Relaxed structures from a DFT study of these cases:
- bis(tert-butylimido)bis(dimethylamido)molybdenum adsorbed on a full inhibitor layer of acetic acid (bound by AcOH + NH2* → C2H3O2* + NH3; 4.3 per nm²) on amorphous Si3N4 with 4.3 NH2 and 4.3 NH per nm²
- the reaction N-H* + Mo(NtBu)2(NMe2)2 → N-Mo(NtBu)2(NMe2)* + HNMe2 (Mo(NtBu)2(NMe2)2 = bis(tert-butylimido)bis(dimethylamido)molybdenum) at a full inhibitor layer of acetic acid (bound by AcOH + NH2* → C2H3O2* + NH3; 4.3 per nm²) on amorphous Si3N4 with 4.3 NH2 and 4.3 NH per nm²
- the reaction [C2H3O2]* + Mo(NtBu)2(NMe2)2 → NMe2* + [C2H3O2]Mo(NtBu)2(NMe2) (Mo(NtBu)2(NMe2)2 = bis(tert-butylimido)bis(dimethylamido)molybdenum) at a full inhibitor layer of acetic acid (bound by AcOH + NH2* → C2H3O2* + NH3; 4.3 per nm²) on amorphous Si3N4 with 4.3 NH2 and 4.3 NH per nm²
- bis(tert-butylimido)bis(dimethylamido)molybdenum adsorbed on a full inhibitor layer of acetic acid (bound by AcOH + NH2* → C2H3O2* + NH3; 4.3 per nm²), less one molecule per cell, on amorphous Si3N4 with 4.3 NH2 and 4.3 NH per nm²
- the reaction N-H* + Mo(NtBu)2(NMe2)2 → N-Mo(NtBu)2(NMe2)* + HNMe2 (Mo(NtBu)2(NMe2)2 = bis(tert-butylimido)bis(dimethylamido)molybdenum) at a full inhibitor layer of acetic acid (bound by AcOH + NH2* → C2H3O2* + NH3; 4.3 per nm²), less one molecule per cell, on amorphous Si3N4 with 4.3 NH2 and 4.3 NH per nm²
- the reaction [C2H3O2]* + Mo(NtBu)2(NMe2)2 → NMe2* + [C2H3O2]Mo(NtBu)2(NMe2) (Mo(NtBu)2(NMe2)2 = bis(tert-butylimido)bis(dimethylamido)molybdenum) at a full inhibitor layer of acetic acid (bound by AcOH + NH2* → C2H3O2* + NH3; 4.3 per nm²), less one molecule per cell, on amorphous Si3N4 with 4.3 NH2 and 4.3 NH per nm²

They can include metastable forms and reference structures, such as a clean host or a free molecule. Learned potentials proposed many of the starting structures, and made any amorphous part.

A slab (C22H63MoN45O10Si31), relaxed in r2SCAN+rVV10 with the first 39 atoms held:
172
Lattice="10.7284 0 0 0.5929 10.8538 0 0 0 30" pbc="T T F"
H 2.188 4.547 6
H 5.754 2.33 6.18
H 10.494 4.261 6.169
H 3.997 7.335 6.398
H 6.981 8.052 6.418
H 3.483 2.948 6.589
H 6.258 10.457 6.727
H 5.228 4.859 6.786
Si 1.007 4.577 6.898
H 1.956 8.568 7.009
H 10.335 1.802 7.178
N 3.734 6.919 7.282
Si 5.192 1.868 7.478
N 3.711 2.662 7.536
N 8.811 6.255 7.483
H 2.967 10.382 7.474
N 5.474 0.144 7.553
H 8.732 0.884 7.606
H 11.187 8.916 7.608
N 0.959 6.191 7.706
Si 7.428 7.49 7.714
N 8.138 0.096 7.828
Si 4.791 5.75 7.882
Si 2.231 7.385 7.867
N 10.335 8.554 8.019
N 1.193 3.546 8.275
Si 10.277 6.88 8.401
N 3.258 10.443 8.433
Si 10.619 2.415 8.501
N 6.178 6.616 8.522
Si 6.697 0.455 8.707
N 6.376 2.136 8.839
Si 2.889 3.427 8.774
Si 9.291 9.658 8.783
Si 8.696 4.95 8.914
N 7.897 8.588 8.904
N 9.094 3.269 8.985
N 3.942 4.813 9.137
N 2.371 7.853 9.543
Si 2.261 0.793 9.618
N 0.539 1.15 9.58
Si 3.48 9.26 9.636
Si 7.491 3.038 9.839
N 9.795 5.961 9.791
N 7.271 4.746 9.883
N 3.085 2.26 9.983
N 4.975 8.629 10.005
Si 6.628 8.923 10.025
Si 6.417 6.202 10.214
N 7.106 10.53 10.339
N 9.648 10.522 10.307
Si 3.937 5.082 10.831
N 3.409 10.556 10.813
Si 10.519 0.267 10.907
Si 1.976 7.059 11.1
N 7.02 7.601 11.095
N 5.01 6.285 11.24
N 2.304 5.328 11.272
N 7.768 2.502 11.479
Si 10.029 5.744 11.456
Si 8.43 10.293 11.498
Si 3.668 2.45 11.596
N 4.667 3.789 11.635
Si 4.72 7.943 11.634
N 0.961 9.686 11.618
N 0.393 7.038 11.742
N 10.509 4.103 11.824
N 4.745 1.253 12.145
N 3.042 7.994 12.132
N 10.464 1.358 12.301
Si 9.417 2.761 12.276
Si 1.443 4.228 12.327
N 8.988 8.827 12.327
Si 4.369 10.71 12.268
Si 10.657 8.55 12.417
Si 6.436 1.7 12.493
N 2.215 2.69 12.536
N 8.717 6.012 12.521
Si 7.942 7.499 12.505
H 4.895 4.097 12.579
N 5.225 9.28 12.624
Si 2.146 9.356 12.837
N 7.298 0.287 12.85
Si 1.284 1.397 13.217
H 8.566 5.383 13.304
N 2.921 10.841 13.317
H 5.907 9.297 13.367
H 7.753 0.2 13.752
O 9.043 3.208 13.836
O 6.253 2.651 13.869
O 1.344 4.911 13.874
O 7.044 7.696 13.892
N 0.878 8.766 13.867
O 3.565 5.062 14.18
C 2.436 5.158 14.615
H 0.99 8.042 14.562
O 0.886 1.892 14.741
C 5.625 2.109 14.948
C 6.628 6.84 14.857
O 5.278 0.95 14.982
C 8.929 2.611 15.039
O 7.094 5.734 14.978
H 8.708 9.312 15.004
H 4.604 7.364 15.062
O 8.678 1.438 15.179
H 9.526 7.108 15.434
C 5.517 7.419 15.665
H 0.944 10.408 15.747
H 5.584 4.101 15.757
H 5.719 8.463 15.904
H 2.686 10.504 15.944
C 1.136 1.525 16.024
H 10.101 4.067 16.027
C 2.101 5.521 16.025
C 5.449 3.072 16.074
H 8.364 4.351 16.095
H 1.226 6.169 16.069
C 8.55 9.522 16.069
C 9.133 3.579 16.154
H 7.64 10.117 16.174
C 1.143 0.059 16.3
H 9.395 10.137 16.404
H 4.47 2.915 16.527
H 1.84 4.592 16.544
H 2.956 5.982 16.514
C 9.532 7.371 16.505
H 5.386 6.841 16.576
H 10.515 7.822 16.728
H 6.2 2.825 16.83
N 8.447 8.277 16.814
O 1.304 2.377 16.86
H 9.099 3.06 17.109
H 9.439 6.45 17.081
H 4.338 0.24 17.23
H 1.648 10.748 17.371
H 3.961 8.752 17.6
H 6.714 4.876 17.974
C 4.256 0.386 18.309
H 3.273 0.806 18.537
H 5.017 1.111 18.606
H 5.366 5.734 18.734
Mo 7.85 8.457 18.692
C 3.984 8.907 18.68
N 6.368 9.407 18.697
C 6.197 5.049 18.919
H 7.895 0.47 18.98
H 3.002 9.266 18.998
C 5.072 9.92 19.057
H 4.177 7.948 19.166
H 9.641 0.436 19.28
H 5.791 4.101 19.281
H 8.83 4.406 19.342
N 7.758 6.834 19.362
C 8.668 0.072 19.638
N 9.226 9.474 19.65
C 7.163 5.657 19.941
H 0.531 9.202 20.131
C 8.284 4.658 20.253
H 10.2 7.827 20.502
C 10.262 8.913 20.493
H 8.514 0.48 20.648
C 5.045 10.166 20.571
H 7.872 3.74 20.681
H 5.246 0.007 20.852
H 4.085 10.591 20.872
H 8.989 5.088 20.966
H 5.617 6.739 20.997
H 5.202 9.23 21.111
C 6.413 6.028 21.223
H 10.172 9.281 21.525
H 5.97 5.141 21.681
H 7.093 6.49 21.941

A slab (C22H63MoN45O10Si31), relaxed in r2SCAN+rVV10 with the first 39 atoms held:
172
Lattice="10.7284 0 0 0.5929 10.8538 0 0 0 30" pbc="T T F"
H 2.188 4.547 6
H 5.754 2.33 6.18
H 10.494 4.261 6.169
H 3.997 7.335 6.398
H 6.981 8.052 6.418
H 3.483 2.948 6.589
H 6.258 10.457 6.727
H 5.228 4.859 6.786
Si 1.007 4.577 6.898
H 1.956 8.568 7.009
H 10.335 1.802 7.178
N 3.734 6.919 7.282
Si 5.192 1.868 7.478
N 3.711 2.662 7.536
N 8.811 6.255 7.483
H 2.967 10.382 7.474
N 5.474 0.144 7.553
H 8.732 0.884 7.606
H 11.187 8.916 7.608
N 0.959 6.191 7.706
Si 7.428 7.49 7.714
N 8.138 0.096 7.828
Si 4.791 5.75 7.882
Si 2.231 7.385 7.867
N 10.335 8.554 8.019
N 1.193 3.546 8.275
Si 10.277 6.88 8.401
N 3.258 10.443 8.433
Si 10.619 2.415 8.501
N 6.178 6.616 8.522
Si 6.697 0.455 8.707
N 6.376 2.136 8.839
Si 2.889 3.427 8.774
Si 9.291 9.658 8.783
Si 8.696 4.95 8.914
N 7.897 8.588 8.904
N 9.094 3.269 8.985
N 3.942 4.813 9.137
N 2.371 7.853 9.543
Si 2.262 0.793 9.618
N 0.54 1.149 9.578
Si 3.481 9.259 9.634
Si 7.49 3.038 9.84
N 9.796 5.961 9.791
N 7.271 4.746 9.883
N 3.084 2.262 9.986
N 4.975 8.627 10.003
Si 6.628 8.923 10.025
Si 6.418 6.202 10.214
N 7.105 10.53 10.339
N 9.647 10.523 10.307
Si 3.936 5.083 10.831
N 3.414 10.556 10.81
Si 10.519 0.266 10.904
Si 1.976 7.06 11.101
N 7.022 7.601 11.093
N 5.011 6.285 11.241
N 2.304 5.329 11.275
N 7.766 2.505 11.483
Si 10.03 5.746 11.457
Si 8.428 10.297 11.5
Si 3.667 2.452 11.599
N 4.666 3.791 11.638
Si 4.72 7.943 11.633
N 0.964 9.686 11.616
N 0.393 7.04 11.746
N 10.508 4.103 11.826
N 4.746 1.256 12.147
N 3.043 7.994 12.133
N 10.462 1.357 12.296
Si 9.416 2.76 12.278
Si 1.441 4.228 12.329
N 8.988 8.831 12.328
Si 4.373 10.71 12.262
Si 10.659 8.555 12.421
Si 6.434 1.705 12.499
N 2.214 2.69 12.541
N 8.716 6.013 12.519
Si 7.943 7.501 12.503
H 4.891 4.1 12.582
N 5.229 9.281 12.62
Si 2.149 9.358 12.836
N 7.295 0.289 12.853
Si 1.281 1.392 13.209
H 8.562 5.388 13.303
N 2.926 10.843 13.307
H 5.905 9.293 13.368
H 7.764 0.216 13.749
O 9.046 3.192 13.84
O 6.253 2.653 13.879
O 1.337 4.916 13.874
O 7.043 7.694 13.887
N 0.881 8.779 13.871
O 3.557 5.038 14.192
C 2.427 5.181 14.611
H 0.991 8.058 14.571
O 0.854 1.846 14.737
C 6.618 6.813 14.826
O 7.099 5.712 14.938
H 8.76 9.354 14.947
O 5.256 0.975 15.009
C 5.63 2.125 14.967
C 8.932 2.597 15.045
H 4.573 7.252 14.975
O 8.655 1.43 15.189
H 9.51 7.068 15.331
C 5.464 7.345 15.604
H 5.672 4.115 15.789
H 5.615 8.395 15.854
H 1.405 10.381 15.929
H 3.122 10.749 15.871
C 1.306 1.609 15.996
H 10.107 4.079 15.995
C 2.089 5.628 15.995
H 1.196 6.251 16.002
C 8.67 9.503 16.03
C 5.485 3.091 16.098
H 8.364 4.313 16.125
C 9.158 3.564 16.155
H 7.859 10.217 16.197
C 1.584 0.182 16.339
H 2.933 6.144 16.447
C 9.44 7.271 16.412
H 9.606 9.963 16.379
H 4.491 2.979 16.532
H 5.331 6.752 16.506
H 1.859 4.729 16.575
H 10.426 7.642 16.744
N 8.401 8.236 16.685
O 1.423 2.525 16.769
H 6.211 2.806 16.866
H 9.234 6.331 16.921
H 9.17 3.045 17.11
H 1.66 0.088 17.419
H 4.556 0.305 17.509
H 3.903 8.971 17.767
H 6.177 0.424 18.195
C 5.784 10.835 18.342
H 9.343 0.797 18.394
N 5.876 9.385 18.382
Mo 7.616 8.471 18.49
H 0.541 9.493 18.508
H 7.437 4.25 18.615
C 4.586 8.765 18.604
H 4.693 7.685 18.704
N 7.428 6.85 19.146
H 9.649 5.334 19.234
H 4.767 0.378 19.277
N 8.754 9.485 19.353
C 9.251 0.776 19.483
H 5.966 4.659 19.51
H 4.112 9.153 19.517
C 7.045 4.518 19.598
C 11.159 9.494 19.594
H 8.318 1.271 19.759
H 10.085 1.335 19.915
H 11.169 8.46 19.941
H 1.28 10.022 20.034
C 9.841 10.177 19.984
C 7.715 5.804 20.098
C 9.229 5.599 20.206
H 7.237 3.693 20.288
H 9.705 6.519 20.55
H 9.459 4.797 20.912
H 6.061 6.366 21.382
C 7.138 6.206 21.46
C 9.659 10.139 21.504
H 7.601 7.133 21.802
H 8.709 10.599 21.781
H 9.656 9.106 21.857
H 10.468 10.678 22.003
H 7.322 5.425 22.201

A slab (C22H63MoN45O10Si31), relaxed in r2SCAN+rVV10 with the first 39 atoms held:
172
Lattice="10.7284 0 0 0.5929 10.8538 0 0 0 30" pbc="T T F"
H 2.188 4.547 6
H 5.754 2.33 6.18
H 10.494 4.261 6.169
H 3.997 7.335 6.398
H 6.981 8.052 6.418
H 3.483 2.948 6.589
H 6.258 10.457 6.727
H 5.228 4.859 6.786
Si 1.007 4.577 6.898
H 1.956 8.568 7.009
H 10.335 1.802 7.178
N 3.734 6.919 7.282
Si 5.192 1.868 7.478
N 3.711 2.662 7.536
N 8.811 6.255 7.483
H 2.967 10.382 7.474
N 5.474 0.144 7.553
H 8.732 0.884 7.606
H 11.187 8.916 7.608
N 0.959 6.191 7.706
Si 7.428 7.49 7.714
N 8.138 0.096 7.828
Si 4.791 5.75 7.882
Si 2.231 7.385 7.867
N 10.335 8.554 8.019
N 1.193 3.546 8.275
Si 10.277 6.88 8.401
N 3.258 10.443 8.433
Si 10.619 2.415 8.501
N 6.178 6.616 8.522
Si 6.697 0.455 8.707
N 6.376 2.136 8.839
Si 2.889 3.427 8.774
Si 9.291 9.658 8.783
Si 8.696 4.95 8.914
N 7.897 8.588 8.904
N 9.094 3.269 8.985
N 3.942 4.813 9.137
N 2.371 7.853 9.543
Si 2.263 0.794 9.617
N 0.54 1.142 9.571
Si 3.482 9.261 9.636
Si 7.49 3.039 9.837
N 9.796 5.963 9.79
N 7.27 4.745 9.881
N 3.084 2.263 9.988
N 4.977 8.63 10.01
Si 6.632 8.922 10.03
Si 6.419 6.202 10.214
N 7.108 10.531 10.341
N 9.648 10.509 10.309
Si 3.934 5.086 10.832
N 3.415 10.559 10.813
Si 10.519 0.258 10.898
Si 1.971 7.063 11.103
N 7.034 7.595 11.088
N 5.011 6.287 11.241
N 2.3 5.331 11.276
N 7.768 2.503 11.474
Si 10.029 5.745 11.453
Si 8.429 10.297 11.506
Si 3.669 2.451 11.603
N 4.663 3.793 11.635
Si 4.713 7.943 11.636
N 0.963 9.685 11.629
N 0.388 7.042 11.75
N 10.504 4.099 11.809
N 3.039 7.993 12.139
N 4.747 1.259 12.163
N 10.462 1.358 12.275
Si 9.414 2.755 12.265
Si 1.433 4.222 12.316
N 8.981 8.834 12.35
Si 4.377 10.71 12.267
Si 10.655 8.555 12.434
Si 6.442 1.716 12.505
N 2.211 2.69 12.54
N 8.717 6.008 12.517
Si 7.942 7.496 12.505
H 4.909 4.095 12.575
N 5.244 9.28 12.612
N 7.317 0.311 12.853
Si 2.148 9.358 12.85
Si 1.276 1.387 13.189
H 8.583 5.395 13.315
N 2.933 10.841 13.317
H 5.835 9.253 13.429
H 7.697 0.16 13.778
O 6.266 2.706 13.849
O 9.069 3.18 13.835
O 1.299 4.895 13.872
O 7.03 7.65 13.889
N 0.88 8.776 13.884
O 3.511 5.118 14.156
C 2.382 5.215 14.589
H 0.986 8.062 14.591
O 0.766 1.708 14.725
C 6.664 6.753 14.84
H 4.599 7.088 14.922
C 5.71 2.17 14.975
O 7.236 5.702 14.992
H 8.715 9.339 15.037
O 5.421 0.999 15.05
C 8.977 2.626 15.06
O 8.573 1.508 15.264
H 9.469 7.081 15.579
C 5.461 7.212 15.586
H 4.869 3.977 15.671
C 1.508 1.676 15.865
H 10.39 3.972 15.891
H 5.553 8.263 15.859
C 5.516 3.183 16.049
C 2.055 5.686 15.973
H 1.03 6.044 16.048
O 2.403 2.453 16.07
C 9.394 3.59 16.123
H 8.713 4.442 16.103
C 8.598 9.541 16.11
H 7.794 10.273 16.222
H 6.47 3.651 16.292
H 2.761 6.454 16.285
H 1.712 10.504 16.306
H 5.323 6.596 16.471
H 9.532 10.001 16.46
H 2.174 4.827 16.64
C 9.345 7.331 16.645
C 1.022 0.621 16.801
N 8.299 8.31 16.819
H 5.067 2.713 16.919
H 10.682 0.766 16.975
H 10.316 7.711 17.01
H 9.375 3.111 17.1
H 4.162 0.217 17.219
H 9.105 6.416 17.183
H 3.646 8.831 17.46
H 1.577 0.639 17.735
H 5.721 0.468 17.994
C 5.353 10.818 18.103
N 5.537 9.381 18.209
H 8.74 1.031 18.378
C 4.274 8.69 18.355
H 4.433 7.622 18.502
Mo 7.32 8.596 18.516
H 10.859 9.863 18.834
H 7.684 4.45 18.852
H 4.254 0.365 18.995
N 7.158 7.004 19.247
H 3.705 9.078 19.213
H 9.177 5.234 19.396
N 8.284 9.728 19.441
C 8.587 1.106 19.457
H 7.606 1.555 19.628
C 8.194 4.881 19.715
H 9.349 1.766 19.881
H 5.469 5.078 19.907
C 10.642 9.962 19.899
C 9.246 10.566 20.098
C 7.373 6.038 20.296
H 10.691 8.971 20.353
H 0.677 10.596 20.357
H 8.332 4.098 20.464
C 6.003 5.52 20.75
H 5.402 6.34 21.148
H 9.082 7.057 21.143
H 6.117 4.761 21.527
C 8.115 6.674 21.472
C 8.92 10.658 21.592
H 7.319 0.198 21.733
H 7.539 7.508 21.876
H 9.035 0.464 22.098
H 8.972 9.671 22.053
H 8.278 5.941 22.266

A slab (C10H33N41O10Si31), relaxed in r2SCAN+rVV10 with the first 39 atoms held:
125
Lattice="10.7284 0 0 0.5929 10.8538 0 0 0 25" pbc="T T F"
H 2.188 4.547 6
H 5.754 2.33 6.18
H 10.494 4.261 6.169
H 3.997 7.335 6.398
H 6.981 8.052 6.418
H 3.483 2.948 6.589
H 6.258 10.457 6.727
H 5.228 4.859 6.786
Si 1.007 4.577 6.898
H 1.956 8.568 7.009
H 10.335 1.802 7.179
N 3.734 6.919 7.282
Si 5.192 1.868 7.478
N 3.711 2.662 7.536
N 8.811 6.255 7.483
H 2.967 10.382 7.474
N 5.474 0.144 7.553
H 8.732 0.884 7.606
H 11.187 8.916 7.608
N 0.959 6.191 7.706
Si 7.428 7.49 7.714
N 8.138 0.096 7.828
Si 4.791 5.75 7.882
Si 2.231 7.385 7.867
N 10.335 8.554 8.019
N 1.193 3.546 8.275
Si 10.277 6.88 8.401
N 3.258 10.443 8.433
Si 10.619 2.415 8.501
N 6.178 6.616 8.522
Si 6.697 0.455 8.707
N 6.376 2.136 8.839
Si 2.889 3.427 8.774
Si 9.291 9.658 8.783
Si 8.696 4.95 8.914
N 7.897 8.588 8.904
N 9.094 3.269 8.985
N 3.942 4.813 9.137
N 2.371 7.853 9.543
Si 2.262 0.793 9.617
N 0.539 1.147 9.576
Si 3.482 9.259 9.635
Si 7.491 3.037 9.841
N 9.795 5.962 9.791
N 7.271 4.746 9.884
N 3.082 2.263 9.988
N 4.976 8.626 10.003
Si 6.628 8.923 10.024
Si 6.416 6.201 10.214
N 7.104 10.53 10.341
N 9.645 10.522 10.308
Si 3.934 5.086 10.831
N 3.416 10.557 10.808
Si 10.518 0.265 10.902
Si 1.975 7.065 11.101
N 7.02 7.603 11.097
N 5.01 6.286 11.24
N 2.302 5.332 11.273
N 7.769 2.5 11.482
Si 10.033 5.746 11.454
Si 8.426 10.298 11.503
Si 3.667 2.453 11.601
N 4.663 3.793 11.636
Si 4.722 7.944 11.636
N 0.964 9.687 11.616
N 0.392 7.044 11.745
N 10.509 4.103 11.823
N 3.043 8 12.132
N 4.746 1.256 12.152
N 10.463 1.359 12.291
Si 9.416 2.761 12.279
Si 1.441 4.232 12.327
N 8.986 8.831 12.333
Si 4.371 10.71 12.262
Si 10.657 8.558 12.423
Si 6.436 1.707 12.504
N 2.218 2.698 12.548
N 8.716 6.008 12.516
Si 7.949 7.498 12.501
H 4.903 4.101 12.576
N 5.221 9.278 12.633
Si 2.146 9.362 12.84
N 7.287 0.284 12.859
Si 1.278 1.394 13.2
H 8.598 5.399 13.319
H 5.952 9.323 13.325
N 2.926 10.846 13.303
H 7.753 0.204 13.758
O 9.061 3.179 13.847
O 6.258 2.68 13.859
O 1.322 4.948 13.86
O 7.044 7.674 13.892
N 0.876 8.783 13.872
O 3.53 5.195 14.172
C 2.389 5.33 14.568
H 0.979 8.071 14.58
O 0.85 1.795 14.74
C 6.713 6.825 14.89
O 5.26 1.035 15.039
C 5.628 2.184 14.963
C 8.967 2.57 15.053
O 7.257 5.762 15.053
H 4.741 7.544 15.101
O 8.614 1.427 15.197
H 4.906 4.062 15.614
C 5.617 7.385 15.736
H 2.857 0.13 15.918
C 1.627 1.826 15.863
C 2.044 5.953 15.887
C 5.458 3.215 16.025
H 10.372 3.819 16.011
H 0.97 6.053 16.023
H 2.535 6.925 15.965
H 8.711 4.393 16.107
H 5.916 8.36 16.127
C 9.338 3.503 16.158
O 1.962 2.879 16.338
H 6.435 3.595 16.326
H 1.752 10.627 16.251
C 1.961 0.487 16.434
H 5.374 6.699 16.542
H 2.443 5.312 16.674
H 4.927 2.785 16.87
H 9.232 3.006 17.119
H 2.18 0.589 17.494

A slab (C10H33N41O10Si31), relaxed in r2SCAN+rVV10 with the first 39 atoms held:
125
Lattice="10.7284 0 0 0.5929 10.8538 0 0 0 25" pbc="T T F"
H 2.188 4.547 6
H 5.754 2.33 6.18
H 10.494 4.261 6.169
H 3.997 7.335 6.398
H 6.981 8.052 6.418
H 3.483 2.948 6.589
H 6.258 10.457 6.727
H 5.228 4.859 6.786
Si 1.007 4.577 6.898
H 1.956 8.568 7.009
H 10.335 1.802 7.179
N 3.734 6.919 7.282
Si 5.192 1.868 7.478
N 3.711 2.662 7.536
N 8.811 6.255 7.483
H 2.967 10.382 7.474
N 5.474 0.144 7.553
H 8.732 0.884 7.606
H 11.187 8.916 7.608
N 0.959 6.191 7.706
Si 7.428 7.49 7.714
N 8.138 0.096 7.828
Si 4.791 5.75 7.882
Si 2.231 7.385 7.867
N 10.335 8.554 8.019
N 1.193 3.546 8.275
Si 10.277 6.88 8.401
N 3.258 10.443 8.433
Si 10.619 2.415 8.501
N 6.178 6.616 8.522
Si 6.697 0.455 8.707
N 6.376 2.136 8.839
Si 2.889 3.427 8.774
Si 9.291 9.658 8.783
Si 8.696 4.95 8.914
N 7.897 8.588 8.904
N 9.094 3.269 8.985
N 3.942 4.813 9.137
N 2.371 7.853 9.543
Si 2.26 0.793 9.617
N 0.536 1.142 9.573
Si 3.485 9.26 9.635
Si 7.493 3.037 9.836
N 9.796 5.962 9.789
N 7.269 4.743 9.878
N 3.081 2.263 9.989
N 4.978 8.63 10.017
Si 6.634 8.918 10.034
Si 6.419 6.199 10.212
N 7.105 10.529 10.345
N 9.643 10.505 10.317
Si 3.932 5.092 10.829
N 3.416 10.559 10.81
Si 10.515 0.26 10.902
Si 1.967 7.068 11.103
N 7.05 7.585 11.081
N 5.011 6.291 11.237
N 2.299 5.336 11.273
Si 10.03 5.747 11.45
N 7.775 2.501 11.473
Si 8.422 10.295 11.517
Si 3.669 2.456 11.603
N 4.66 3.799 11.633
Si 4.704 7.941 11.641
N 0.96 9.686 11.628
N 11.112 7.048 11.75
N 10.51 4.104 11.817
N 3.034 7.996 12.14
N 4.749 1.264 12.162
N 10.466 1.36 12.283
Si 9.419 2.762 12.273
Si 1.44 4.23 12.322
Si 4.381 10.712 12.258
Si 10.65 8.56 12.441
N 8.974 8.832 12.372
Si 6.444 1.718 12.499
N 2.217 2.699 12.547
N 8.704 5.989 12.509
Si 7.94 7.486 12.503
H 4.917 4.104 12.569
N 5.253 9.283 12.602
Si 2.146 9.362 12.848
N 7.303 0.307 12.865
Si 1.281 1.391 13.191
N 2.939 10.843 13.31
H 8.748 5.467 13.377
H 5.779 9.234 13.461
H 7.734 0.198 13.775
O 6.284 2.734 13.824
O 9.079 3.178 13.848
O 1.31 4.934 13.86
O 6.942 7.553 13.851
N 0.879 8.786 13.882
O 3.509 5.247 14.182
C 2.364 5.34 14.575
H 0.975 8.091 14.607
O 0.818 1.738 14.734
C 5.712 2.266 14.972
O 5.351 1.122 15.099
C 9.001 2.578 15.059
C 7.096 6.996 15.069
O 8.606 1.452 15.224
O 8.105 6.426 15.408
H 5.042 6.646 15.409
H 4.776 4.009 15.685
C 1.617 1.785 15.839
H 10.45 3.842 15.943
C 1.988 5.916 15.907
C 5.868 7.168 15.903
C 5.581 3.339 16
H 0.928 6.157 15.964
H 5.606 8.226 15.958
O 2.284 2.753 16.091
C 9.433 3.505 16.149
H 6.496 3.93 16.057
H 8.807 4.399 16.149
H 2.601 6.793 16.116
H 2.49 10.574 16.091
C 1.5 0.555 16.674
H 2.214 5.158 16.661
H 0.446 0.339 16.856
H 6.029 6.765 16.899
H 5.332 2.901 16.962
H 9.381 3 17.11
H 2.052 0.668 17.602
